Relaxed structures from a DFT study of Ru at the coincidence interface of Cu(111) with Ti(0001)

They can include metastable forms and reference structures, such as a clean host or a free molecule. Learned potentials proposed many of the starting structures, and made any amorphous part.

A periodic cell (Cu83RuTi36), relaxed in r2SCAN with the first 21 atoms held:
120
Lattice="7.5846 4.379 0 -7.5846 4.379 0 0 0 23.9018" pbc="T T T"
Ti -0.795 1.485 19.975
Ti -3.324 2.944 19.976
Ti 1.733 2.944 19.976
Ti -5.852 4.404 19.991
Ti -0.795 4.404 19.991
Ti 4.261 4.404 19.991
Ti -3.324 5.864 19.975
Ti 1.733 5.864 19.975
Ti -0.795 7.323 19.976
Cu -2.06 2.221 22.222
Cu 0.474 2.211 22.222
Cu 2.997 2.221 22.222
Cu -3.33 4.401 22.222
Cu 1.727 4.401 22.222
Cu 6.783 4.401 22.222
Cu -2.054 6.59 22.222
Cu 0.469 6.6 22.222
Cu 3.002 6.59 22.222
Cu -5.852 4.404 22.43
Cu -0.795 4.404 22.43
Cu 4.261 4.404 22.43
Cu -0.791 1.484 0.445
Cu -3.319 5.863 0.446
Cu 1.737 5.864 0.444
Cu 1.738 1.504 0.486
Cu -4.566 3.664 0.485
Cu -2.071 3.665 0.488
Cu 0.49 3.665 0.487
Cu 2.984 3.665 0.486
Cu 5.546 3.664 0.484
Cu -0.789 5.884 0.485
Cu 4.266 5.883 0.487
Cu 0.457 8.044 0.488
Cu 0.475 0.756 2.535
Cu -0.786 2.94 2.535
Cu 4.267 2.941 2.534
Cu -4.577 5.134 2.534
Cu -2.051 5.135 2.534
Cu 0.479 5.135 2.535
Cu 3 5.134 2.533
Cu 5.534 5.134 2.535
Cu 1.741 7.321 2.534
Cu -3.315 2.943 2.554
Cu 1.74 2.943 2.555
Cu -0.788 7.324 2.552
Cu -2.042 2.211 4.606
Cu 0.48 2.213 4.61
Cu 3.009 2.209 4.607
Cu -5.839 4.407 4.601
Cu -3.307 4.406 4.601
Cu -0.779 4.401 4.6
Cu 1.742 4.404 4.607
Cu 4.268 4.403 4.597
Cu 6.803 4.409 4.603
Cu -2.05 6.594 4.599
Cu 0.482 6.597 4.603
Cu 3.007 6.592 4.599
Cu -0.774 1.485 6.688
Cu 1.741 1.486 6.683
Cu -4.567 3.679 6.652
Cu -2.035 3.667 6.665
Cu 0.488 3.671 6.681
Cu 3.009 3.665 6.668
Cu 5.543 3.683 6.652
Cu -3.305 5.863 6.668
Cu -0.784 5.862 6.653
Cu 1.747 5.863 6.663
Cu 4.273 5.862 6.657
Cu 0.488 8.059 6.67
Cu -3.308 2.945 8.71
Cu 4.316 2.953 8.716
Cu -4.58 5.148 8.719
Cu -2.041 5.106 8.725
Cu 0.466 5.148 8.719
Cu 3.013 5.113 8.716
Cu 5.523 5.153 8.725
Cu -0.777 7.317 8.7
Cu 1.777 7.327 8.711
Cu 0.481 0.744 8.78
Cu -0.747 2.943 8.764
Cu 1.748 2.94 8.766
Cu -2.031 2.311 10.792
Cu 3.121 2.301 10.778
Cu -3.397 4.405 10.779
Cu 1.667 4.45 10.777
Cu 6.678 4.358 10.768
Cu -1.973 6.494 10.803
Cu 3.072 6.509 10.803
Cu 0.534 6.678 10.778
Cu -5.794 4.339 10.858
Cu -0.774 4.404 10.889
Cu 4.274 4.408 10.872
Ru 0.56 2.108 11.147
Ti 0.082 0.072 13.048
Ti 2.499 1.478 13.046
Ti -5.016 2.957 13.104
Ti 5.091 2.965 13.097
Ti -2.476 4.418 13.085
Ti 2.621 4.357 13.08
Ti 5.104 5.804 13.083
Ti 0.024 5.868 13.079
Ti 0.017 2.993 13.162
Ti -3.294 2.937 15.313
Ti -5.864 4.417 15.337
Ti 1.718 5.831 15.305
Ti -3.349 5.855 15.307
Ti -0.781 7.333 15.31
Ti -0.816 1.45 15.364
Ti 1.766 2.942 15.372
Ti 4.249 4.418 15.353
Ti -0.827 4.452 15.362
Ti -5.013 2.952 17.739
Ti 0.037 2.962 17.729
Ti 5.098 2.954 17.736
Ti -7.519 4.405 17.748
Ti -5.019 5.848 17.747
Ti 0.044 5.854 17.749
Ti -2.488 1.474 17.754
Ti -2.471 4.404 17.75
Ti 2.59 4.406 17.754

A periodic cell (Cu83RuTi36), relaxed in r2SCAN with the first 21 atoms held:
120
Lattice="7.5846 4.379 0 -7.5846 4.379 0 0 0 23.9018" pbc="T T T"
Ti -0.795 1.485 19.975
Ti -3.324 2.944 19.976
Ti 1.733 2.944 19.976
Ti -5.852 4.404 19.991
Ti -0.795 4.404 19.991
Ti 4.261 4.404 19.991
Ti -3.324 5.864 19.975
Ti 1.733 5.864 19.975
Ti -0.795 7.323 19.976
Cu -2.06 2.221 22.222
Cu 0.474 2.211 22.222
Cu 2.997 2.221 22.222
Cu -3.33 4.401 22.222
Cu 1.727 4.401 22.222
Cu 6.783 4.401 22.222
Cu -2.054 6.59 22.222
Cu 0.469 6.6 22.222
Cu 3.002 6.59 22.222
Cu -5.852 4.404 22.43
Cu -0.795 4.404 22.43
Cu 4.261 4.404 22.43
Cu -0.792 1.487 0.444
Cu -3.321 5.866 0.443
Cu 1.736 5.867 0.445
Cu 1.736 1.506 0.484
Cu -4.567 3.667 0.485
Cu -2.073 3.667 0.485
Cu 0.489 3.667 0.484
Cu 2.983 3.667 0.485
Cu 5.546 3.666 0.483
Cu -0.792 5.885 0.484
Cu 4.265 5.886 0.483
Cu 0.455 8.046 0.486
Cu 0.472 0.76 2.533
Cu -0.789 2.945 2.532
Cu 4.265 2.946 2.53
Cu -4.581 5.139 2.534
Cu -2.057 5.139 2.532
Cu 0.476 5.14 2.533
Cu 3.001 5.14 2.53
Cu 5.533 5.137 2.531
Cu 1.739 7.325 2.533
Cu -3.317 2.948 2.551
Cu 1.737 2.949 2.551
Cu -0.79 7.326 2.551
Cu -2.047 2.216 4.599
Cu 0.478 2.218 4.602
Cu 3.005 2.219 4.602
Cu -5.843 4.41 4.601
Cu -3.317 4.411 4.602
Cu -0.786 4.41 4.593
Cu 1.744 4.416 4.598
Cu 4.27 4.41 4.593
Cu 6.8 4.41 4.602
Cu -2.056 6.599 4.598
Cu 0.48 6.601 4.603
Cu 3.004 6.601 4.601
Cu -0.788 5.874 6.65
Cu -0.78 1.49 6.67
Cu 1.741 1.489 6.67
Cu -4.577 3.686 6.671
Cu -2.048 3.678 6.65
Cu 0.485 3.685 6.65
Cu 3.012 3.681 6.657
Cu 5.537 3.686 6.658
Cu -3.317 5.871 6.67
Cu 1.746 5.877 6.67
Cu 4.27 5.87 6.657
Cu 0.485 8.06 6.671
Cu 0.482 0.743 8.748
Cu -3.309 2.95 8.714
Cu -0.762 2.964 8.707
Cu 1.753 2.955 8.713
Cu 4.295 2.961 8.726
Cu -2.046 5.124 8.705
Cu 3.008 5.123 8.723
Cu -4.594 5.155 8.748
Cu 0.465 5.155 8.706
Cu 5.522 5.158 8.725
Cu -0.783 7.335 8.716
Cu 1.766 7.344 8.751
Cu 0.511 2.192 10.771
Cu -1.991 2.311 10.787
Cu 3.065 2.324 10.811
Cu -3.348 4.417 10.766
Cu 1.65 4.419 10.775
Cu 6.693 4.412 10.802
Cu -1.99 6.518 10.783
Cu 3.079 6.512 10.804
Cu 0.507 6.64 10.781
Cu -0.779 4.413 10.866
Cu 4.276 4.412 10.865
Ru -5.835 4.414 11.183
Ti -5.039 3 13.103
Ti 0.02 2.988 13.086
Ti 5.082 2.984 13.079
Ti -7.47 4.391 13.104
Ti -2.425 4.393 13.084
Ti 2.624 4.395 13.076
Ti -5.046 5.808 13.106
Ti 0.011 5.813 13.089
Ti 5.074 5.822 13.079
Ti -0.8 1.484 15.311
Ti -3.321 2.941 15.318
Ti 1.729 2.949 15.318
Ti -3.318 5.862 15.311
Ti 1.731 5.856 15.31
Ti -0.801 7.318 15.318
Ti -5.853 4.401 15.429
Ti -0.799 4.399 15.363
Ti 4.258 4.4 15.352
Ti -2.481 1.478 17.744
Ti -5.008 2.94 17.75
Ti 0.047 2.944 17.746
Ti -7.538 4.402 17.75
Ti -2.478 4.402 17.745
Ti 2.581 4.402 17.744
Ti -5.007 5.863 17.748
Ti 0.048 5.858 17.745
Ti -2.482 7.323 17.744

A periodic cell (Cu83RuTi36), relaxed in r2SCAN with the first 21 atoms held:
120
Lattice="7.5846 4.379 0 -7.5846 4.379 0 0 0 23.9018" pbc="T T T"
Ti -0.795 1.485 19.975
Ti -3.324 2.944 19.976
Ti 1.733 2.944 19.976
Ti -5.852 4.404 19.991
Ti -0.795 4.404 19.991
Ti 4.261 4.404 19.991
Ti -3.324 5.864 19.975
Ti 1.733 5.864 19.975
Ti -0.795 7.323 19.976
Cu -2.06 2.221 22.222
Cu 0.474 2.211 22.222
Cu 2.997 2.221 22.222
Cu -3.33 4.401 22.222
Cu 1.727 4.401 22.222
Cu 6.783 4.401 22.222
Cu -2.054 6.59 22.222
Cu 0.469 6.6 22.222
Cu 3.002 6.59 22.222
Cu -5.852 4.404 22.43
Cu -0.795 4.404 22.43
Cu 4.261 4.404 22.43
Cu -0.792 1.487 0.444
Cu -3.322 5.865 0.444
Cu 1.735 5.864 0.443
Cu 1.736 1.504 0.484
Cu -4.568 3.666 0.485
Cu -2.074 3.666 0.486
Cu 0.486 3.666 0.484
Cu 2.983 3.667 0.485
Cu 5.544 3.666 0.485
Cu -0.792 5.885 0.484
Cu 4.263 5.884 0.485
Cu 0.454 8.046 0.486
Cu 0.471 0.757 2.533
Cu -0.792 2.944 2.533
Cu 1.736 2.947 2.546
Cu 4.266 2.945 2.532
Cu -4.582 5.137 2.533
Cu -2.06 5.139 2.531
Cu 0.473 5.137 2.532
Cu 2.999 5.138 2.532
Cu 5.533 5.139 2.531
Cu 1.737 7.321 2.531
Cu -3.32 2.947 2.555
Cu -0.792 7.326 2.555
Cu -2.047 2.219 4.605
Cu 0.474 2.217 4.596
Cu 3.007 2.218 4.595
Cu -5.844 4.402 4.594
Cu -3.319 4.413 4.605
Cu -0.793 4.411 4.594
Cu 1.74 4.411 4.595
Cu 4.273 4.411 4.593
Cu 6.8 4.412 4.605
Cu -2.057 6.6 4.604
Cu 0.477 6.593 4.605
Cu 3.003 6.593 4.604
Cu 1.739 1.476 6.644
Cu 0.467 3.689 6.645
Cu 3.018 3.684 6.645
Cu -0.783 1.491 6.675
Cu -4.577 3.676 6.663
Cu -2.054 3.679 6.663
Cu 5.54 3.686 6.664
Cu -3.317 5.871 6.674
Cu -0.795 5.871 6.663
Cu 1.742 5.866 6.674
Cu 4.271 5.871 6.663
Cu 0.48 8.049 6.663
Cu 0.465 0.721 8.736
Cu -3.314 2.949 8.729
Ru 1.741 2.949 8.733
Cu -0.794 2.957 8.735
Cu 4.309 2.957 8.737
Cu -4.581 5.127 8.733
Cu -2.056 5.119 8.733
Cu 3.016 5.141 8.735
Cu 0.45 5.17 8.735
Cu 5.518 5.153 8.734
Cu -0.787 7.328 8.726
Cu 1.762 7.333 8.733
Cu 0.524 2.108 10.832
Cu -2.002 2.312 10.813
Cu 3.081 2.315 10.835
Cu -3.416 4.406 10.809
Cu 1.624 4.432 10.829
Cu 6.684 4.401 10.81
Cu -1.981 6.504 10.812
Cu 3.066 6.514 10.811
Cu 0.528 6.704 10.812
Cu -5.834 4.41 10.886
Cu -0.788 4.402 10.885
Cu 4.267 4.415 10.887
Ti -2.492 1.441 13.093
Ti -5.041 2.982 13.092
Ti 0.025 2.992 13.102
Ti 5.082 2.985 13.097
Ti -7.489 4.406 13.098
Ti -2.43 4.417 13.094
Ti 2.63 4.403 13.103
Ti -5.034 5.823 13.104
Ti 0.027 5.828 13.096
Ti -0.791 1.49 15.32
Ti -3.323 2.946 15.31
Ti 1.733 2.946 15.321
Ti -3.324 5.869 15.321
Ti 1.734 5.865 15.32
Ti -0.795 7.324 15.318
Ti -5.85 4.404 15.365
Ti -0.795 4.407 15.365
Ti 4.265 4.406 15.365
Ti -2.485 1.479 17.746
Ti -5.009 2.952 17.746
Ti 0.047 2.952 17.748
Ti 5.104 2.951 17.747
Ti -7.527 4.401 17.746
Ti -2.47 4.401 17.746
Ti 2.587 4.402 17.748
Ti -5.013 5.856 17.748
Ti 0.044 5.858 17.746

A periodic cell (Cu83RuTi36), relaxed in r2SCAN with the first 21 atoms held:
120
Lattice="7.5846 4.379 0 -7.5846 4.379 0 0 0 23.9018" pbc="T T T"
Ti -0.795 1.485 19.975
Ti -3.324 2.944 19.976
Ti 1.733 2.944 19.976
Ti -5.852 4.404 19.991
Ti -0.795 4.404 19.991
Ti 4.261 4.404 19.991
Ti -3.324 5.864 19.975
Ti 1.733 5.864 19.975
Ti -0.795 7.323 19.976
Cu -2.06 2.221 22.222
Cu 0.474 2.211 22.222
Cu 2.997 2.221 22.222
Cu -3.33 4.401 22.222
Cu 1.727 4.401 22.222
Cu 6.783 4.401 22.222
Cu -2.054 6.59 22.222
Cu 0.469 6.6 22.222
Cu 3.002 6.59 22.222
Cu -5.852 4.404 22.43
Cu -0.795 4.404 22.43
Cu 4.261 4.404 22.43
Cu -0.798 1.489 0.442
Cu -3.326 5.87 0.443
Cu 1.73 5.869 0.444
Cu 1.73 1.51 0.482
Cu -4.573 3.669 0.485
Cu -2.08 3.671 0.483
Cu 0.485 3.67 0.483
Cu 2.978 3.67 0.485
Cu 5.54 3.669 0.485
Cu -0.798 5.887 0.482
Cu 4.26 5.889 0.483
Cu 0.449 8.049 0.484
Cu 0.462 0.764 2.53
Cu -0.8 2.951 2.525
Cu 1.729 2.954 2.549
Cu 4.256 2.951 2.536
Cu -4.594 5.145 2.53
Cu -2.068 5.145 2.53
Cu 0.466 5.144 2.53
Cu 2.992 5.146 2.529
Cu 5.522 5.143 2.531
Cu -0.8 7.33 2.549
Cu 1.728 7.33 2.535
Cu -3.329 2.955 2.55
Cu -2.064 2.228 4.593
Cu 0.461 2.229 4.591
Cu 2.99 2.23 4.602
Cu -5.86 4.42 4.599
Cu -3.334 4.425 4.596
Cu -0.801 4.42 4.588
Cu 1.733 4.424 4.595
Cu 4.259 4.421 4.599
Cu 6.784 4.415 4.595
Cu -2.068 6.605 4.603
Cu 0.465 6.603 4.603
Cu 2.992 6.61 4.603
Cu -0.804 1.488 6.646
Cu -2.077 3.698 6.64
Cu 0.474 3.705 6.64
Cu 1.717 1.506 6.663
Cu -4.598 3.701 6.662
Cu 2.995 3.693 6.659
Cu 5.518 3.692 6.662
Cu -3.339 5.887 6.67
Cu -0.808 5.883 6.663
Cu 1.73 5.887 6.67
Cu 4.25 5.885 6.664
Cu 0.463 8.063 6.661
Cu 0.462 0.736 8.732
Cu -3.356 2.969 8.728
Ru -0.791 2.967 8.728
Cu 1.748 2.97 8.725
Cu 4.268 2.973 8.733
Cu 2.979 5.131 8.732
Cu -4.617 5.172 8.733
Cu -2.089 5.155 8.728
Cu 0.452 5.191 8.732
Cu 5.483 5.153 8.737
Cu -0.805 7.35 8.728
Cu 1.74 7.35 8.732
Cu 0.521 2.139 10.815
Cu 3.04 2.338 10.819
Cu -3.438 4.436 10.809
Cu 1.613 4.428 10.813
Cu 6.67 4.439 10.811
Cu -2.012 6.528 10.795
Cu 3.03 6.522 10.798
Cu 0.504 6.719 10.822
Cu -2.054 2.344 10.853
Cu -5.856 4.42 10.885
Cu -0.805 4.428 10.899
Cu 4.251 4.426 10.893
Ti -5.008 2.977 13.091
Ti 0.035 2.981 13.089
Ti 5.099 2.976 13.087
Ti -7.478 4.39 13.097
Ti -2.421 4.382 13.098
Ti 2.633 4.389 13.095
Ti -5.024 5.816 13.102
Ti 0.039 5.82 13.116
Ti 5.089 5.807 13.13
Ti -0.774 1.483 15.322
Ti -3.323 2.942 15.328
Ti 1.735 2.94 15.322
Ti -3.308 5.859 15.311
Ti 1.753 5.86 15.317
Ti -0.796 7.324 15.322
Ti -5.844 4.387 15.363
Ti -0.789 4.389 15.367
Ti 4.267 4.382 15.371
Ti -2.48 1.472 17.745
Ti -5.009 2.948 17.749
Ti 5.103 2.946 17.748
Ti -7.523 4.4 17.748
Ti -2.467 4.4 17.749
Ti 2.589 4.4 17.747
Ti -5.008 5.852 17.743
Ti 0.049 5.852 17.746
Ti 0.048 2.948 17.751

A periodic cell (Cu84RuTi36), relaxed in r2SCAN with the first 21 atoms held:
121
Lattice="7.5846 4.379 0 -7.5846 4.379 0 0 0 23.9018" pbc="T T T"
Ti -0.795 1.485 19.975
Ti -3.324 2.944 19.976
Ti 1.733 2.944 19.976
Ti -5.852 4.404 19.991
Ti -0.795 4.404 19.991
Ti 4.261 4.404 19.991
Ti -3.324 5.864 19.975
Ti 1.733 5.864 19.975
Ti -0.795 7.323 19.976
Cu -2.06 2.221 22.222
Cu 0.474 2.211 22.222
Cu 2.997 2.221 22.222
Cu -3.33 4.401 22.222
Cu 1.727 4.401 22.222
Cu 6.783 4.401 22.222
Cu -2.054 6.59 22.222
Cu 0.469 6.6 22.222
Cu 3.002 6.59 22.222
Cu -5.852 4.404 22.43
Cu -0.795 4.404 22.43
Cu 4.261 4.404 22.43
Cu -0.776 1.488 0.433
Cu -3.305 5.866 0.429
Cu 1.752 5.867 0.428
Cu 1.75 1.507 0.471
Cu -4.552 3.666 0.468
Cu -2.059 3.667 0.473
Cu 0.502 3.668 0.471
Cu 2.996 3.665 0.473
Cu 5.56 3.668 0.47
Cu -0.776 5.889 0.472
Cu 4.281 5.885 0.471
Cu 0.469 8.047 0.475
Cu 0.496 0.761 2.514
Cu -3.289 2.945 2.523
Cu -0.765 2.947 2.513
Cu 1.759 2.946 2.526
Cu 4.293 2.944 2.505
Cu -4.555 5.137 2.505
Cu -2.028 5.141 2.507
Cu 0.502 5.144 2.506
Cu 3.027 5.135 2.505
Cu 5.561 5.138 2.514
Cu -0.762 7.333 2.531
Cu 1.767 7.324 2.506
Cu -2.01 2.217 4.577
Cu 0.505 2.222 4.576
Cu 3.04 2.22 4.554
Cu -5.809 4.409 4.562
Cu -3.277 4.407 4.553
Cu -0.747 4.419 4.561
Cu 1.773 4.413 4.558
Cu 4.31 4.405 4.56
Cu 6.839 4.418 4.588
Cu -2.008 6.605 4.563
Cu 0.521 6.609 4.569
Cu 3.047 6.59 4.556
Cu 1.786 1.49 6.606
Cu -4.529 3.659 6.59
Cu -1.986 3.684 6.605
Cu 0.524 3.688 6.622
Cu 3.046 3.692 6.594
Cu 5.595 3.69 6.633
Cu -3.26 5.873 6.578
Cu -0.713 5.895 6.62
Cu 1.796 5.869 6.612
Cu 4.324 5.86 6.621
Cu -0.731 1.5 6.668
Cu 0.528 8.069 6.652
Cu 1.812 2.93 8.647
Cu -3.216 2.967 8.634
Cu 4.28 2.977 8.596
Cu -4.505 5.087 8.575
Cu -1.949 5.179 8.596
Cu 0.554 0.732 8.736
Cu -0.671 2.978 8.727
Cu 0.571 5.132 8.69
Cu 3.06 5.167 8.696
Cu 5.574 5.184 8.712
Cu 1.779 7.284 8.672
Cu -0.749 7.359 8.752
Cu 2.95 1.922 10.637
Cu -3.033 4.466 10.623
Cu -2.265 6.734 10.649
Cu -5.282 3.969 10.743
Cu 3.635 4.129 10.849
Cu -0.667 5.008 10.814
Cu 1.77 5.787 10.848
Cu -3.602 2.113 10.896
Cu 1.169 3.529 10.928
Cu -1.334 2.739 11.019
Cu 5.896 4.75 11.037
Cu 0.598 1.255 11.098
Ru 0.071 7.457 11.337
Ti 2.505 1.466 13.069
Ti -5.069 2.94 13.089
Ti -2.504 4.362 13.069
Ti 2.561 4.394 13.136
Ti 0.047 5.879 13.136
Ti -2.47 7.331 13.1
Ti -2.538 1.502 13.179
Ti 0.012 2.941 13.188
Ti 7.549 4.392 13.286
Ti -3.356 5.869 15.303
Ti -0.842 1.518 15.429
Ti 1.712 2.922 15.364
Ti -3.362 2.958 15.362
Ti -5.835 4.409 15.384
Ti -0.839 4.399 15.362
Ti 4.275 4.38 15.363
Ti 1.727 5.867 15.367
Ti -0.844 7.277 15.47
Ti -2.47 4.412 17.741
Ti -2.506 1.465 17.766
Ti 5.073 2.949 17.764
Ti -5.036 2.956 17.761
Ti 0.031 2.965 17.769
Ti -7.522 4.406 17.758
Ti 2.593 4.401 17.758
Ti -5.019 5.839 17.753
Ti 0.043 5.83 17.763

A periodic cell (Cu84RuTi36, net moment 0.2 μB), relaxed in r2SCAN with the first 21 atoms held:
121
Lattice="7.5846 4.379 0 -7.5846 4.379 0 0 0 23.9018" pbc="T T T"
Ti -0.795 1.485 19.975
Ti -3.324 2.944 19.976
Ti 1.733 2.944 19.976
Ti -5.852 4.404 19.991
Ti -0.795 4.404 19.991
Ti 4.261 4.404 19.991
Ti -3.324 5.864 19.975
Ti 1.733 5.864 19.975
Ti -0.795 7.323 19.976
Cu -2.06 2.221 22.222
Cu 0.474 2.211 22.222
Cu 2.997 2.221 22.222
Cu -3.33 4.401 22.222
Cu 1.727 4.401 22.222
Cu 6.783 4.401 22.222
Cu -2.054 6.59 22.222
Cu 0.469 6.6 22.222
Cu 3.002 6.59 22.222
Cu -5.852 4.404 22.43
Cu -0.795 4.404 22.43
Cu 4.261 4.404 22.43
Cu -0.805 1.447 0.434
Cu -3.334 5.827 0.431
Cu 1.723 5.825 0.434
Cu 1.723 1.472 0.478
Cu -4.58 3.627 0.473
Cu -2.085 3.63 0.471
Cu 0.474 3.628 0.473
Cu 2.973 3.63 0.472
Cu 5.533 3.628 0.474
Cu 4.253 5.849 0.481
Cu -0.804 5.851 0.478
Cu 0.446 8.006 0.472
Cu 0.45 0.688 2.511
Cu -3.341 2.879 2.535
Cu -0.817 2.874 2.511
Cu 1.713 2.88 2.53
Cu 4.244 2.877 2.511
Cu -4.605 5.07 2.512
Cu -2.081 5.071 2.511
Cu 0.451 5.068 2.515
Cu 2.978 5.067 2.516
Cu 5.511 5.068 2.52
Cu 1.718 7.249 2.513
Cu -0.81 7.258 2.534
Cu -2.086 2.114 4.585
Cu 0.436 2.115 4.562
Cu 2.972 2.123 4.567
Cu -5.875 4.302 4.562
Cu -3.35 4.313 4.57
Cu -0.828 4.31 4.564
Cu 1.707 4.311 4.574
Cu 4.239 4.309 4.574
Cu 6.771 4.308 4.578
Cu -2.084 6.502 4.571
Cu 0.451 6.493 4.579
Cu 2.976 6.488 4.581
Cu -0.831 1.352 6.639
Cu 1.693 1.355 6.597
Cu -4.615 3.534 6.614
Cu -2.103 3.547 6.626
Cu 0.422 3.55 6.598
Cu 2.966 3.559 6.627
Cu 5.504 3.561 6.629
Cu -3.356 5.748 6.614
Cu -0.83 5.744 6.623
Cu 1.71 5.73 6.65
Cu 0.448 7.919 6.634
Cu 4.231 5.724 6.667
Cu 1.669 2.801 8.615
Cu -4.639 4.959 8.616
Cu 0.43 0.583 8.683
Cu -3.37 2.769 8.71
Cu -0.844 2.79 8.666
Cu 4.256 2.823 8.653
Cu -2.11 4.981 8.667
Cu 0.419 4.961 8.663
Cu -0.841 7.179 8.69
Cu 1.719 7.165 8.704
Cu 2.951 4.963 8.771
Cu 5.491 4.978 8.759
Cu 2.964 2.065 10.528
Cu 0.418 6.39 10.649
Cu 0.445 2.018 10.7
Cu -3.441 4.226 10.715
Cu -2.069 2.093 10.799
Cu -0.891 4.218 10.75
Cu 1.611 4.168 10.831
Cu -5.893 4.262 10.804
Cu -2.128 6.365 10.793
Cu 4.216 4.214 10.924
Cu 6.728 4.211 10.858
Cu 2.947 6.378 10.895
Ti 2.883 1.988 12.945
Ti -2.412 4.666 13.034
Ti 0.014 5.315 13.021
Ru 0.736 7.378 12.985
Ti 0.302 0.79 13.07
Ti -0.064 3.045 13.062
Ti 5.476 3.2 13.06
Ti -4.59 3.501 13.076
Ti 2.737 4.71 13.091
Ti -2.481 1.582 13.205
Ti 1.652 3.056 15.3
Ti -3.323 5.953 15.319
Ti 1.787 6.029 15.315
Ti 4.267 4.392 15.373
Ti -5.794 4.521 15.397
Ti -0.728 7.382 15.38
Ti -0.833 1.523 15.516
Ti -3.284 2.973 15.457
Ti -0.844 4.421 15.508
Ti 2.58 1.542 17.706
Ti -5.011 3 17.742
Ti 5.156 2.976 17.734
Ti -7.484 4.41 17.738
Ti 2.588 4.442 17.728
Ti 0.078 5.882 17.716
Ti -2.497 1.481 17.786
Ti 0.051 2.977 17.77
Ti -2.474 4.438 17.757

A slab (Cu84RuTi36, net moment 5.7 μB), relaxed in r2SCAN with the first 21 atoms held:
121
Lattice="7.5846 4.379 0 -7.5846 4.379 0 0 0 34.55" pbc="T T F"
Ti -0.796 1.485 13.37
Ti -3.325 2.944 13.371
Ti 1.732 2.944 13.371
Ti -5.853 4.404 13.387
Ti -0.796 4.404 13.387
Ti 4.26 4.404 13.387
Ti -3.324 5.863 13.37
Ti 1.732 5.863 13.37
Ti -0.796 7.323 13.371
Cu -2.06 2.221 15.617
Cu 0.474 2.211 15.617
Cu 2.997 2.221 15.617
Cu -3.33 4.401 15.617
Cu 1.726 4.401 15.617
Cu 6.783 4.401 15.617
Cu -2.054 6.59 15.617
Cu 0.468 6.6 15.617
Cu 3.002 6.59 15.617
Cu -5.853 4.404 15.825
Cu -0.796 4.404 15.825
Cu 4.26 4.404 15.825
Ru 2.886 2.93 4.947
Ti -5.015 2.941 6.416
Ti 0.266 2.942 6.364
Ti 4.988 2.942 6.392
Ti -2.479 1.5 6.502
Ti -2.487 4.394 6.496
Ti 0.005 5.898 6.5
Ti 0.004 8.747 6.493
Ti 2.568 1.486 6.681
Ti 2.568 4.402 6.666
Ti -0.733 1.55 8.637
Ti -0.742 4.333 8.634
Ti -3.386 2.947 8.677
Ti -5.872 4.325 8.717
Ti 4.347 4.384 8.748
Ti 1.715 5.938 8.717
Ti -0.848 7.327 8.685
Ti -3.23 5.882 8.754
Ti 1.701 2.951 8.862
Ti -2.473 1.47 11.147
Ti -5.025 2.958 11.145
Ti 0.027 2.958 11.148
Ti -7.523 4.412 11.133
Ti -2.449 4.4 11.149
Ti 2.61 4.43 11.145
Ti -5.002 5.823 11.141
Ti 0.034 5.84 11.132
Ti 5.081 2.961 11.153
Cu -0.792 1.486 17.743
Cu -3.321 5.865 17.743
Cu 1.736 5.865 17.743
Cu 1.736 1.505 17.785
Cu -4.569 3.666 17.784
Cu -2.073 3.666 17.786
Cu 0.487 3.666 17.785
Cu 2.983 3.666 17.786
Cu 5.544 3.666 17.784
Cu -0.793 5.884 17.785
Cu 4.264 5.884 17.784
Cu 0.455 8.045 17.786
Cu 0.47 0.758 19.836
Cu -0.792 2.943 19.835
Cu 4.264 2.943 19.835
Cu -4.583 5.137 19.835
Cu -2.058 5.137 19.835
Cu 0.474 5.137 19.835
Cu 2.998 5.137 19.836
Cu 5.53 5.137 19.835
Cu 1.736 7.322 19.835
Cu -3.321 2.946 19.853
Cu 1.736 2.946 19.853
Cu -0.793 7.325 19.853
Cu -2.056 2.215 21.907
Cu 0.47 2.215 21.906
Cu 3.001 2.215 21.907
Cu -5.849 4.405 21.902
Cu -3.321 4.407 21.907
Cu -0.793 4.405 21.902
Cu 1.735 4.407 21.907
Cu 4.263 4.405 21.902
Cu 6.791 4.407 21.907
Cu -2.058 6.594 21.906
Cu 0.472 6.594 21.907
Cu 2.998 6.594 21.906
Cu -0.79 1.488 23.972
Cu 1.738 1.488 23.97
Cu -4.583 3.678 23.97
Cu -2.054 3.677 23.97
Cu 0.474 3.678 23.97
Cu 3.002 3.677 23.97
Cu 5.53 3.677 23.97
Cu -3.318 5.867 23.972
Cu -0.79 5.866 23.97
Cu 1.738 5.867 23.972
Cu 4.266 5.867 23.97
Cu 0.474 8.056 23.97
Cu 0.477 0.759 26.03
Cu -3.315 2.949 26.03
Cu -0.787 2.949 26.03
Cu 1.741 2.949 26.03
Cu 4.269 2.949 26.03
Cu -4.579 5.139 26.03
Cu -2.051 5.138 26.03
Cu 0.477 5.139 26.03
Cu 3.005 5.138 26.03
Cu 5.533 5.139 26.03
Cu -0.787 7.328 26.03
Cu 1.741 7.328 26.03
Cu -2.051 2.219 28.072
Cu 0.477 2.219 28.072
Cu 3.005 2.219 28.072
Cu -5.844 4.409 28.072
Cu -3.316 4.409 28.072
Cu -0.787 4.409 28.072
Cu 1.741 4.409 28.072
Cu 4.269 4.409 28.072
Cu 6.797 4.409 28.072
Cu -2.051 6.598 28.072
Cu 0.477 6.598 28.072
Cu 3.005 6.598 28.072
